Relaxed surfaces of AgAs3Th4 (Pm-3m)

Miller indices refer to the conventional cell with roughly a = 6.0 Å. A slab's termination, or an adsorbate's site, needn't be the most stable one. Unless it was free, the lattice is the bulk crystal's, which may come from another functional.

A (100) slab (3 Ag, 9 As and 12 Th atoms), relaxed in r2SCAN+rVV10 with the first 8 atoms held:
24
Lattice="6.0291 0 0 0 6.0291 0 0 0 30.6928" pbc="T T F"
Ag 0 0 13.839
Th 3.015 0 13.839
Th 0 3.015 13.839
As 3.015 3.015 13.839
Th 0 0 16.854
As 3.015 0 16.854
As 0 3.015 16.854
Th 3.015 3.015 16.854
Ag 0 0 7.744
As 3.015 3.015 7.699
Th 3.015 0 7.972
Th 0 3.015 7.972
Th 0 0 10.782
Th 3.015 3.015 10.8
As 3.015 0 10.866
As 0 3.015 10.866
As 3.015 3.015 19.83
Ag 0 0 19.866
Th 3.015 0 19.885
Th 0 3.015 19.885
Th 3.015 3.015 22.694
Th 0 0 22.789
As 3.015 0 23.018
As 0 3.015 23.018

A (310) slab (6 Ag, 18 As and 24 Th atoms), relaxed in r2SCAN+rVV10 with the first 16 atoms held:
48
Lattice="6.0291 0 0 0 19.0657 0 0 0 26.1062" pbc="T T F"
Th 0 8.58 11.623
As 3.015 8.58 11.623
Th 0 18.112 11.623
As 3.015 18.112 11.623
As 0 5.72 12.576
Th 3.015 5.72 12.576
Ag 0 15.253 12.576
Th 3.015 15.253 12.576
Th 0 2.86 13.53
As 3.015 2.86 13.53
Th 0 12.393 13.53
As 3.015 12.393 13.53
As 0 0 14.483
Th 3.015 0 14.483
Ag 0 9.533 14.483
Th 3.015 9.533 14.483
As 3.015 0.75 7.764
As 3.015 10.434 7.824
Th 0 0.699 7.946
Th 0 10.486 8.008
As 0 17.024 8.639
Ag 0 7.632 8.74
Th 3.015 7.672 8.878
Th 3.015 17.119 8.96
As 3.015 14.254 9.623
As 3.015 4.793 9.662
Th 0 4.807 9.838
Th 0 14.294 9.771
Ag 0 1.936 10.595
Th 3.015 1.925 10.596
As 0 11.457 10.68
Th 3.015 11.453 10.686
As 3.015 16.164 15.41
As 3.015 6.625 15.453
Th 0 6.698 15.486
Th 0 16.226 15.499
Th 3.015 13.288 16.241
Th 3.015 3.736 16.256
Ag 0 3.724 16.458
As 0 13.386 16.5
Th 0 0.724 17.22
Th 0 10.499 17.226
As 3.015 1.082 17.466
As 3.015 10.603 17.463
Th 3.015 7.832 18.032
Th 3.015 17.399 18.001
As 0 7.743 18.338
Ag 0 16.998 18.536
